Relaxed structures from a DFT study of a Ga dangling bond (backed by two Sb and one O) near the interface of Al2O3 on Ga-terminated GaSb(001)

They can include metastable forms and reference structures, such as a clean host or a free molecule. Learned potentials proposed many of the starting structures, and made any amorphous part.

A reaction's end (Al62Ga48H3O104Sb40, net moment 1 μB), relaxed in r2SCAN:
257
Lattice="12.2634 0 0 0 12.2634 0 -0.6517 0.1208 28.6474" pbc="T T T"
Ga 0.922 3.017 0.006
O 9.084 8.487 0.04
Ga 2.764 6.547 0.324
Ga 5.933 2.777 0.362
Ga 0.251 8.5 0.358
Ga 7.233 9.117 0.395
Ga 8.483 6.6 0.493
H 7.167 7.526 1.072
Sb 10.74 1.858 1.403
Sb 4.566 7.957 1.671
Sb 4.227 1.364 1.756
Sb 7.431 4.476 1.819
Sb 1.356 10.566 1.759
Sb 7.96 11.117 1.784
Sb 1.629 4.699 1.881
Sb 10.671 7.371 1.922
Ga 11.955 12.221 3.07
Ga 9.172 3.064 3.242
Ga 5.807 6.152 3.215
Ga 6.003 12.158 3.218
Ga 2.992 9.186 3.349
Ga 9.15 9.208 3.278
Ga 3.014 3.025 3.411
Ga -0.081 5.974 3.491
Sb 1.296 1.468 4.735
Sb 7.554 1.507 4.724
Sb 7.512 7.622 4.739
Sb 10.622 10.736 4.838
Sb 4.504 4.6 4.901
Sb 1.472 7.632 4.863
Sb 4.493 10.716 4.875
Sb 10.592 4.502 4.955
Ga 6.092 3.041 6.312
Ga -0.071 9.204 6.318
Ga 2.904 12.255 6.319
Ga 9.043 12.257 6.325
Ga -0.136 2.956 6.437
Ga 2.946 6.097 6.419
Ga 9.027 6.142 6.351
Ga 6.026 9.13 6.373
Sb 4.487 1.544 7.806
Sb 10.639 7.679 7.82
Sb 1.407 4.561 7.923
Sb 7.545 4.562 7.905
Sb 1.414 10.701 7.897
Sb 7.553 10.716 7.885
Sb 10.553 1.465 7.962
Sb 4.471 7.604 7.954
Ga 2.995 3.035 9.399
Ga -0.139 6.146 9.399
Ga 9.149 9.204 9.369
Ga -0.129 12.208 9.447
Ga 5.998 12.285 9.367
Ga 9.052 3.057 9.489
Ga 5.971 6.012 9.464
Ga 2.885 9.128 9.451
Sb 7.636 7.578 10.784
Sb 4.433 10.745 10.83
Sb 1.45 1.517 10.907
Sb 7.464 1.557 11.026
Sb 10.625 4.635 10.961
Sb 10.634 10.694 11.022
Sb 4.454 4.477 11.075
Sb 1.337 7.614 11.066
Ga 6.075 9.169 12.103
Ga -0.027 3.115 12.414
Ga 2.947 12.238 12.437
Ga 9.105 0.054 12.46
Ga 9.047 6.123 12.485
Ga 2.896 6.035 12.563
Ga -0.168 9.178 12.675
Ga 5.931 2.968 12.768
Sb 4.712 7.604 13.654
Sb 7.439 10.693 13.712
Sb 10.677 1.645 13.949
Sb 7.618 4.624 14.127
Sb 1.445 10.803 14.077
Sb 4.279 1.341 14.25
Sb 10.371 7.695 14.197
Sb 1.491 4.619 14.439
Ga 3.406 9.313 15.091
Ga 5.693 11.655 15.413
Ga 0.031 0.32 15.526
Ga 8.436 9.073 15.495
Ga 9.456 3.346 15.59
Ga 11.737 5.954 15.604
Ga 6.308 6.442 15.581
Ga 2.445 2.424 15.926
H 2.317 5.434 15.858
O 2.346 7.949 16.01
O 4.812 10.106 16.116
O 5.997 2.914 16.324
O 6.929 8.168 16.259
O 10.692 4.603 16.392
O 4.611 5.68 16.366
O 11.887 9.462 16.369
O 1.143 1.304 16.62
O 6.956 12.315 16.645
Al 0.843 8.364 16.846
Al 3.337 6.745 16.944
O 9.012 10.257 16.921
O 8.767 2.291 16.959
Al 7.065 1.777 17.091
H 3.164 3.123 17.088
O 11.283 12.171 17.089
Al 5.529 4.342 17.152
O 0.257 6.74 17.223
Al 10.764 10.492 17.179
O 6.879 5.485 17.32
Al 5.748 8.956 17.403
O 4.212 8.134 17.794
O 11.266 2.458 17.864
Al 11.446 4.161 17.94
Al 7.835 11.209 17.944
O 6.2 10.484 18.273
Al 0.11 0.999 18.361
O 1.548 8.939 18.386
Al 9.74 1.69 18.463
O 0.905 4.291 18.476
O 4.628 3.877 18.644
O 2.71 6.2 18.564
Al 7.515 6.447 18.622
O 9.11 7.017 18.553
O 8.536 0.331 18.743
O 6.437 1.854 18.746
O 1.111 11.729 18.827
O 4.071 0.486 18.885
Al 0.772 6.075 18.874
O 6.518 7.922 18.895
O 11.103 10.132 18.885
O 11.183 5.424 19.134
Al 3.173 8.709 19.084
Al 4.771 2.128 19.169
Al 0.571 10.151 19.212
O 1.537 1.748 19.396
Al 5.132 11.317 19.459
Al 3.695 5.062 19.55
O 3.563 10.364 19.598
Al 2.475 0.213 19.674
O 8.851 2.692 19.671
O 8.302 10.092 19.683
O 11.009 1.042 19.753
Al 10.2 6.677 19.81
Al 1.168 3.348 19.949
Al 7.62 1.291 20.094
O 7.452 5.433 20.127
Al 6.975 9.012 20.174
Al 9.946 9.904 20.156
O 0.732 7.002 20.345
O 6.142 0.147 20.633
O 2.609 4.177 20.619
O 4.762 5.936 20.671
O 10.186 8.269 20.653
O 4.207 2.2 20.849
O 5.682 10.037 20.802
Al 8.076 3.885 20.937
O 3.272 8.249 20.864
O 0.802 9.741 20.866
Al 10.31 1.813 21.243
O 6.902 2.606 21.237
O -0.045 3.551 21.199
O 2.716 11.783 21.381
O 8.848 0.714 21.45
Al 6.47 6.135 21.538
O 10.393 6.09 21.606
Al 3.463 10.087 21.557
O 7.142 7.901 21.665
Al 1.332 8.007 21.655
O 10.498 10.634 21.733
O 9.583 3.463 21.834
Al 3.839 6.861 21.877
Al 5.533 1.887 21.965
Al 3.057 3.122 22.042
Al 10.956 4.5 21.977
Al 6.183 11.301 22.072
O 1.79 1.85 22.217
Al 10.54 7.707 22.261
Al -0.093 10.211 22.297
O 7.314 4.88 22.476
Al 9.198 11.637 22.474
O 7.773 10.534 22.57
O 11.38 1.578 22.701
O 2.297 6.639 22.681
O -0.194 8.42 22.737
Al 2.018 0.257 22.814
O 2.25 9.333 22.814
O 4.686 10.637 22.894
O 5.184 6.564 22.993
O 6.166 0.651 23.099
Al 0.458 2.848 23.056
Al 7.688 8.817 23.136
O 4.508 2.864 23.163
O 1.978 3.958 23.266
O 0.532 11.576 23.285
O 9.287 8.022 23.484
O 11.619 4.28 23.572
O 9.878 12.146 23.977
O 3.303 0.48 24.075
Al 7.813 4.419 24.055
Al 2.085 5.503 24.085
Al 11.609 0.484 24.162
Al 1.951 9.123 24.521
Al 4.242 11.269 24.451
Al 6.95 1.285 24.578
Al 3.999 2.053 24.632
O 8.072 2.72 24.6
O 9.178 5.335 24.633
Al 5.088 5.898 24.612
O 6.915 9.026 24.692
O 0.519 1.812 24.756
Al 9.492 7.011 24.977
O 6.452 4.908 25.144
O 3.579 5.139 25.055
Al 11.36 4.971 25.178
O 2.981 10.344 25.205
O 7.634 12.101 25.194
O 0.824 5.603 25.302
O 2.329 7.585 25.303
O 0.407 9.132 25.413
O 5.458 1.629 25.531
O 11.092 6.786 25.569
Al 9.417 12.011 25.737
O 5.148 7.231 25.759
Al 7.011 10.481 25.831
O 5.362 11.31 25.82
O 11.3 11.82 25.816
O 3.004 2.652 25.903
Al 0.532 7.302 26.029
Al 9.191 2.958 26.114
O 10.753 3.698 26.214
O 8.624 7.833 26.194
Al 1.293 2.329 26.268
Al 6.773 7.807 26.305
Al -0.134 10.444 26.503
O 8.757 10.531 26.492
Al 3.591 7.498 26.575
O 9.204 1.274 26.704
Al 3.181 4.371 26.736
Al 5.167 0.492 26.926
Al 6.563 4.65 26.957
Al 3.012 10.496 26.982
O 6.426 9.311 27.169
O 7.895 3.491 27.251
O 1.414 3.855 27.251
Al 9.29 9.091 27.283
O 1.334 10.958 27.322
O 4.931 3.994 27.437
O 6.969 6.319 27.441
O 3.113 6.044 27.496
O 3.484 8.942 27.488
O 11.007 9.458 27.514
O 3.618 12.107 27.538
O 0.843 1.473 27.794
O 0.691 7.467 27.873
O 6.231 1.304 28.112
Ga 8.106 1.681 28.255
Ga 1.855 0.12 28.644

A reaction's end (Al62Ga48H3O104Sb40, net moment 1 μB), relaxed in r2SCAN:
257
Lattice="12.2634 0 0 0 12.2634 0 -0.6517 0.1208 28.6474" pbc="T T T"
Ga 0.925 3.011 0.022
O 9.076 8.472 0.032
Ga 2.509 12.257 0
Ga 2.764 6.547 0.329
Ga 5.934 2.772 0.362
Ga 0.247 8.499 0.364
Ga 7.223 9.108 0.396
Ga 8.482 6.594 0.492
H 7.171 7.517 1.081
Sb 10.749 1.859 1.402
Sb 4.574 7.956 1.666
Sb 4.232 1.362 1.758
Sb 7.437 4.47 1.817
Sb 1.362 10.563 1.76
Sb 7.97 11.114 1.769
Sb 1.638 4.701 1.887
Sb 10.674 7.366 1.923
Ga 11.969 12.225 3.072
Ga 9.184 3.067 3.242
Ga 5.817 6.153 3.214
Ga 6.019 12.159 3.212
Ga 3.005 9.188 3.348
Ga 9.162 9.212 3.272
Ga 3.028 3.029 3.413
Ga -0.067 5.982 3.494
Sb 1.311 1.472 4.733
Sb 7.567 1.507 4.722
Sb 7.527 7.625 4.733
Sb 10.635 10.736 4.835
Sb 4.517 4.603 4.903
Sb 1.487 7.638 4.867
Sb 4.509 10.719 4.869
Sb 10.608 4.505 4.952
Ga 6.103 3.039 6.312
Ga 9.044 6.145 6.343
Ga -0.055 9.211 6.322
Ga 2.922 12.259 6.312
Ga 9.06 12.26 6.324
Ga -0.119 2.961 6.435
Ga 2.962 6.103 6.423
Ga 6.041 9.133 6.368
Sb 4.501 1.541 7.809
Sb 10.658 7.676 7.817
Sb 1.424 4.564 7.923
Sb 7.565 4.561 7.893
Sb 1.432 10.716 7.895
Sb 7.567 10.717 7.88
Sb 10.574 1.467 7.956
Sb 4.493 7.611 7.953
Ga 3.007 3.035 9.403
Ga -0.122 6.146 9.405
Ga 2.907 9.145 9.443
Ga 9.168 9.205 9.36
Ga -0.096 12.228 9.45
Ga 6.017 12.284 9.371
Ga 9.074 3.064 9.476
Ga 5.998 6.013 9.453
Sb 7.66 7.577 10.779
Sb 4.451 10.752 10.843
Sb 1.453 1.542 10.928
Sb 7.494 1.558 11.014
Sb 10.638 4.625 10.958
Sb 10.66 10.696 11
Sb 4.493 4.472 11.059
Sb 1.364 7.629 11.053
Ga 6.102 9.166 12.099
Ga 9.133 12.311 12.441
Ga -0.019 3.143 12.452
Ga 2.908 6.013 12.529
Ga 9.08 6.132 12.485
Ga 2.979 12.282 12.455
Ga -0.148 9.19 12.658
Ga 5.963 2.959 12.762
Sb 4.722 7.583 13.633
Sb 7.485 10.679 13.698
Sb 10.683 1.629 13.946
Sb 7.64 4.634 14.128
Sb 1.462 10.816 14.061
Sb 1.431 4.521 14.219
Sb 10.421 7.693 14.195
Sb 4.321 1.383 14.283
Ga 3.43 9.308 15.043
Ga 5.743 11.67 15.373
Ga 0.066 0.354 15.54
Ga 11.845 5.929 15.53
Ga 8.474 9.065 15.493
Ga 9.482 3.347 15.578
Ga 6.291 6.455 15.552
Ga 2.449 2.559 16.042
O 2.379 7.921 16.003
O 4.876 10.08 16.051
O 5.969 2.92 16.312
O 10.772 4.592 16.329
O 4.396 5.613 16.284
O 6.962 8.166 16.254
O -0.351 9.468 16.375
O 6.978 0.085 16.63
O 1.139 1.366 16.667
Al 0.872 8.366 16.831
O 9.027 10.277 16.916
H 3.189 11.296 16.905
H 2.538 11.653 16.931
O 8.757 2.342 16.974
Al 3.389 6.829 17.001
Al 7.056 1.811 17.096
Al 5.375 4.335 17.077
O 11.304 12.182 17.094
O 0.321 6.722 17.179
Al 10.782 10.504 17.17
O 6.666 5.54 17.318
Al 5.786 8.987 17.385
O 4.243 8.185 17.822
O 11.252 2.483 17.89
Al 11.481 4.179 17.899
Al 7.84 11.24 17.927
O 6.196 10.526 18.254
Al 0.09 1.015 18.384
O 1.57 8.949 18.379
Al 9.72 1.731 18.48
O 0.936 4.297 18.469
O 9.062 6.908 18.503
O 4.467 3.822 18.557
O 2.719 6.234 18.567
Al 7.442 6.427 18.609
O 8.517 0.363 18.746
O 6.414 1.883 18.753
O 4.053 0.484 18.927
Al 0.776 6.089 18.858
O 6.533 7.95 18.887
O 11.114 10.128 18.875
O 1.087 11.749 18.878
O 11.216 5.456 19.081
Al 3.182 8.723 19.119
Al 4.743 2.124 19.172
Al 0.577 10.15 19.211
O 1.523 1.77 19.416
Al 3.656 5.046 19.542
Al 5.134 11.318 19.481
Al 2.451 0.24 19.715
O 8.824 2.714 19.689
O 8.317 10.105 19.663
O 3.562 10.369 19.653
O 10.985 1.058 19.765
Al 10.165 6.647 19.765
Al 1.145 3.367 19.965
Al 7.602 1.308 20.104
O 7.395 5.416 20.116
Al 9.955 9.904 20.141
Al 7.004 9.017 20.174
O 0.746 6.997 20.338
O 2.579 4.198 20.644
O 10.154 8.247 20.6
O 6.113 0.178 20.656
O 4.737 5.919 20.655
O 5.735 10.056 20.784
O 4.191 2.23 20.853
O 3.264 8.253 20.892
O 0.803 9.73 20.864
Al 8.05 3.89 20.953
O -0.078 3.559 21.2
Al 10.293 1.815 21.262
O 6.887 2.605 21.263
O 2.668 11.797 21.41
O 8.835 0.709 21.456
Al 6.448 6.131 21.537
O 10.36 6.073 21.562
Al 3.384 10.1 21.58
O 7.136 7.893 21.66
Al 1.311 7.987 21.663
O 10.496 10.614 21.729
O 9.555 3.457 21.86
Al 3.818 6.841 21.872
Al 5.513 1.865 21.964
Al 10.926 4.497 21.991
Al 3.042 3.134 22.058
Al 6.174 11.294 22.073
O 1.772 1.863 22.228
Al 10.508 7.694 22.217
Al -0.089 10.195 22.304
O 7.312 4.892 22.476
Al 9.195 11.625 22.469
O 7.768 10.529 22.571
O 11.365 1.586 22.717
O 2.281 6.639 22.691
O -0.228 8.396 22.713
Al 1.985 0.276 22.845
O 2.189 9.339 22.829
O 4.655 10.627 22.871
O 5.167 6.544 22.982
O 6.139 0.633 23.115
Al 0.443 2.858 23.072
Al 7.676 8.811 23.133
O 4.494 2.854 23.171
O 1.961 3.967 23.282
O 0.507 11.576 23.295
O 9.276 8.012 23.463
O 11.605 4.291 23.578
O 9.869 12.132 23.976
O 3.288 0.477 24.087
Al 7.812 4.414 24.053
Al 2.071 5.51 24.105
Al 11.593 0.481 24.172
Al 4.235 11.265 24.44
Al 1.937 9.117 24.539
Al 6.939 1.28 24.581
Al 3.992 2.048 24.643
O 8.064 2.715 24.601
O 9.18 5.336 24.62
Al 5.082 5.888 24.61
O 6.901 9.022 24.686
O 0.514 1.807 24.762
Al 9.486 7.014 24.965
O 6.449 4.904 25.14
O 3.571 5.136 25.061
Al 11.338 4.973 25.187
O 2.979 10.337 25.201
O 7.625 12.096 25.198
O 0.806 5.6 25.317
O 2.317 7.574 25.305
O 0.392 9.126 25.417
O 5.452 1.626 25.539
O 11.076 6.788 25.582
Al 9.406 12.002 25.738
O 5.14 7.226 25.751
Al 7.002 10.473 25.83
O 5.353 11.305 25.811
O 11.288 11.819 25.823
O 2.996 2.648 25.911
Al 0.516 7.296 26.042
Al 9.178 2.945 26.12
O 10.737 3.691 26.212
O 8.612 7.831 26.18
Al 1.286 2.326 26.278
Al 6.764 7.8 26.305
Al -0.144 10.443 26.508
O 8.749 10.52 26.487
Al 3.585 7.489 26.574
O 9.195 1.263 26.709
Al 3.176 4.365 26.745
Al 5.165 0.483 26.928
Al 6.558 4.644 26.957
Al 3.009 10.492 26.98
O 6.416 9.305 27.167
O 7.887 3.484 27.254
O 1.407 3.851 27.259
Al 9.284 9.081 27.279
O 1.33 10.956 27.315
O 4.927 3.99 27.438
O 6.961 6.314 27.439
O 3.108 6.039 27.499
O 3.474 8.935 27.481
O 10.999 9.455 27.518
O 3.618 12.098 27.54
O 0.842 1.468 27.803
O 0.686 7.466 27.88
O 6.229 1.294 28.113
Ga 8.104 1.664 28.266

A reaction's end (Al62Ga48H3O104Sb40, net moment 1 μB), relaxed in r2SCAN:
257
Lattice="12.2634 0 0 0 12.2634 0 -0.6517 0.1208 28.6474" pbc="T T T"
Ga 0.912 3.016 0.001
O 9.072 8.484 0.036
Ga 2.765 6.549 0.33
Ga 5.93 2.776 0.359
Ga 0.247 8.499 0.365
Ga 7.219 9.116 0.391
Ga 8.477 6.601 0.496
H 7.158 7.527 1.071
Sb 10.736 1.871 1.405
Sb 4.209 1.383 1.742
Sb 4.559 7.972 1.669
Sb 7.418 4.483 1.818
Sb 1.343 10.574 1.758
Sb 7.946 11.131 1.761
Sb 1.613 4.709 1.871
Sb 10.661 7.381 1.92
Ga 11.944 12.237 3.065
Ga 9.163 3.081 3.239
Ga 5.797 6.169 3.211
Ga 5.986 12.183 3.19
Ga 2.983 9.201 3.345
Ga 9.141 9.229 3.261
Ga 2.999 3.043 3.402
Ga 12.178 5.99 3.484
Sb 1.28 1.491 4.723
Sb 7.525 1.53 4.704
Sb 7.502 7.65 4.723
Sb 10.603 10.757 4.827
Sb 10.58 4.528 4.941
Sb 4.481 4.625 4.892
Sb 1.454 7.657 4.856
Sb 4.476 10.757 4.851
Ga 6.066 3.066 6.299
Ga 9.018 6.172 6.332
Ga -0.091 9.227 6.311
Ga 6.018 9.184 6.336
Ga 2.878 12.278 6.307
Ga 9.012 12.282 6.298
Ga 12.112 2.984 6.422
Ga 2.929 6.128 6.412
Sb 4.461 1.565 7.792
Sb 10.622 7.704 7.816
Sb 10.511 1.502 7.92
Sb 1.387 4.59 7.909
Sb 7.522 4.602 7.873
Sb 4.448 7.688 7.903
Sb 1.372 10.743 7.891
Sb 7.542 10.744 7.876
Ga 5.977 0.049 9.35
Ga 2.963 3.052 9.385
Ga 5.964 6.117 9.383
Ga -0.156 6.171 9.395
Ga 2.861 9.183 9.432
Ga 9.14 9.234 9.37
Ga -0.195 12.251 9.421
Ga 9.026 3.098 9.45
Sb 7.618 7.626 10.786
Sb 4.418 10.78 10.827
Sb 1.368 1.551 10.873
Sb 4.448 4.589 10.95
Sb 10.587 4.654 10.934
Sb 7.457 1.586 10.989
Sb 1.325 7.66 11.046
Sb 10.599 10.732 11.036
Ga 6.045 9.196 12.122
Ga -0.1 3.142 12.411
Ga 2.908 12.293 12.391
Ga 9.029 0.057 12.488
Ga 2.866 6.038 12.515
Ga 9.059 6.177 12.477
Ga 5.983 3.158 12.602
Ga -0.15 9.237 12.673
Sb 4.709 7.556 13.633
Sb 7.313 10.755 13.776
Sb 10.654 1.611 13.94
Sb 4.018 1.881 13.865
Sb 7.654 4.651 14.122
Sb 1.51 10.818 14.103
Sb 1.289 4.575 14.172
Sb 10.382 7.75 14.191
Ga 3.429 9.231 15.102
Ga 0.081 0.348 15.51
H 4.465 0.275 15.529
Ga 8.423 9.099 15.483
Ga 9.474 3.318 15.589
Ga 11.743 5.962 15.57
Ga 6.296 6.423 15.569
Ga 5.646 11.535 15.659
Ga 2.319 2.665 15.836
O 2.398 7.848 16.05
O 4.831 9.896 16.198
O 5.983 2.866 16.317
O 4.469 5.597 16.31
O 6.976 8.117 16.281
O 10.725 4.586 16.365
O -0.312 9.432 16.378
O 1.161 1.403 16.566
O 7.036 12.28 16.689
Al 0.889 8.317 16.861
O 9.062 10.243 16.922
O 8.767 2.298 16.979
H 3.166 3.259 16.965
Al 3.411 6.759 17.048
Al 7.07 1.757 17.093
Al 5.431 4.287 17.1
O 11.353 12.154 17.074
O 0.291 6.695 17.213
Al 10.818 10.477 17.159
O 6.737 5.485 17.319
Al 5.806 8.88 17.462
O 11.265 2.442 17.856
Al 11.466 4.143 17.918
O 4.271 8.063 17.928
Al 7.892 11.182 17.978
O 6.231 10.462 18.271
Al 0.125 0.995 18.355
O 1.6 8.921 18.392
Al 9.746 1.691 18.481
O 0.916 4.249 18.479
O 9.105 6.895 18.515
O 4.598 3.818 18.637
O 2.708 6.131 18.571
Al 7.495 6.379 18.613
O 8.576 0.315 18.779
O 6.458 1.828 18.758
O 1.15 11.72 18.806
O 4.093 0.446 18.904
Al 0.781 6.033 18.876
O 6.583 7.896 18.919
O 11.146 10.123 18.873
O 11.212 5.401 19.123
Al 3.199 8.705 19.147
Al 4.791 2.087 19.18
Al 0.61 10.143 19.198
O 1.547 1.736 19.394
Al 5.171 11.28 19.486
Al 3.697 5.01 19.566
Al 2.489 0.216 19.685
O 8.865 2.68 19.699
O 8.355 10.072 19.664
O 3.594 10.346 19.669
O 11.034 1.042 19.762
Al 10.194 6.63 19.787
Al 1.163 3.325 19.967
Al 7.638 1.272 20.11
O 7.431 5.388 20.128
Al 9.997 9.889 20.147
Al 7.049 8.981 20.193
O 0.754 6.969 20.342
O 2.603 4.154 20.642
O 10.183 8.235 20.613
O 6.143 0.142 20.659
O 4.757 5.911 20.675
O 5.777 10.017 20.794
O 4.205 2.171 20.855
O 3.262 8.237 20.914
O 0.825 9.72 20.855
Al 8.073 3.861 20.96
O -0.056 3.537 21.209
Al 10.319 1.801 21.255
O 6.908 2.575 21.259
O 2.667 11.784 21.396
O 8.865 0.69 21.464
Al 6.473 6.111 21.543
O 10.378 6.063 21.587
Al 3.375 10.093 21.59
O 7.177 7.865 21.677
Al 1.326 7.963 21.663
O 10.527 10.599 21.736
O 9.577 3.441 21.865
Al 3.84 6.832 21.889
Al 5.534 1.839 21.966
Al 10.947 4.483 21.992
Al 3.062 3.104 22.056
Al 6.195 11.265 22.077
O 1.781 1.849 22.216
Al 10.528 7.684 22.234
Al -0.053 10.178 22.308
O 7.321 4.863 22.484
Al 9.223 11.607 22.476
O 7.795 10.51 22.578
O 11.382 1.569 22.718
O 2.298 6.623 22.699
O -0.203 8.38 22.715
Al 1.996 0.265 22.835
O 2.184 9.339 22.836
O 4.659 10.617 22.864
O 5.191 6.543 22.995
O 6.156 0.61 23.119
Al 0.458 2.842 23.07
Al 7.702 8.796 23.146
O 4.516 2.842 23.164
O 1.984 3.942 23.285
O 0.525 11.565 23.301
O 9.301 8.005 23.482
O 11.624 4.277 23.582
O 9.885 12.12 23.985
O 3.301 0.475 24.076
Al 7.824 4.403 24.063
Al 2.085 5.487 24.102
Al 11.608 0.47 24.175
Al 4.245 11.263 24.435
Al 1.943 9.118 24.548
Al 6.952 1.272 24.582
Al 4.004 2.045 24.639
O 8.078 2.705 24.609
O 9.192 5.323 24.634
Al 5.095 5.883 24.619
O 6.914 9.015 24.691
O 0.531 1.797 24.76
Al 9.501 7.001 24.98
O 6.462 4.899 25.148
O 3.583 5.13 25.063
Al 11.357 4.961 25.191
O 2.988 10.339 25.202
O 7.638 12.093 25.204
O 0.823 5.594 25.314
O 2.326 7.578 25.316
O 0.395 9.123 25.419
O 5.464 1.624 25.535
O 11.091 6.773 25.593
Al 9.418 11.998 25.745
O 5.149 7.222 25.758
Al 7.012 10.471 25.831
O 5.362 11.304 25.807
O 11.301 11.819 25.832
O 3.01 2.641 25.912
Al 0.53 7.291 26.044
Al 9.192 2.941 26.129
O 10.756 3.681 26.224
O 8.624 7.824 26.19
Al 1.299 2.32 26.274
Al 6.774 7.799 26.306
Al -0.136 10.439 26.512
O 8.758 10.516 26.49
Al 3.595 7.49 26.581
O 9.204 1.258 26.718
Al 3.185 4.363 26.746
Al 5.17 0.484 26.925
Al 6.57 4.643 26.962
Al 3.021 10.495 26.981
O 6.42 9.305 27.164
O 7.899 3.483 27.259
O 1.419 3.847 27.253
Al 9.29 9.08 27.285
O 1.34 10.952 27.317
O 4.935 3.992 27.435
O 6.969 6.314 27.442
O 3.115 6.038 27.504
O 3.489 8.939 27.484
O 11.004 9.454 27.519
O 3.624 12.101 27.538
O 0.834 1.468 27.795
O 0.692 7.468 27.881
O 6.227 1.302 28.113
Ga 8.104 1.662 28.269
Ga 1.849 12.38 28.644
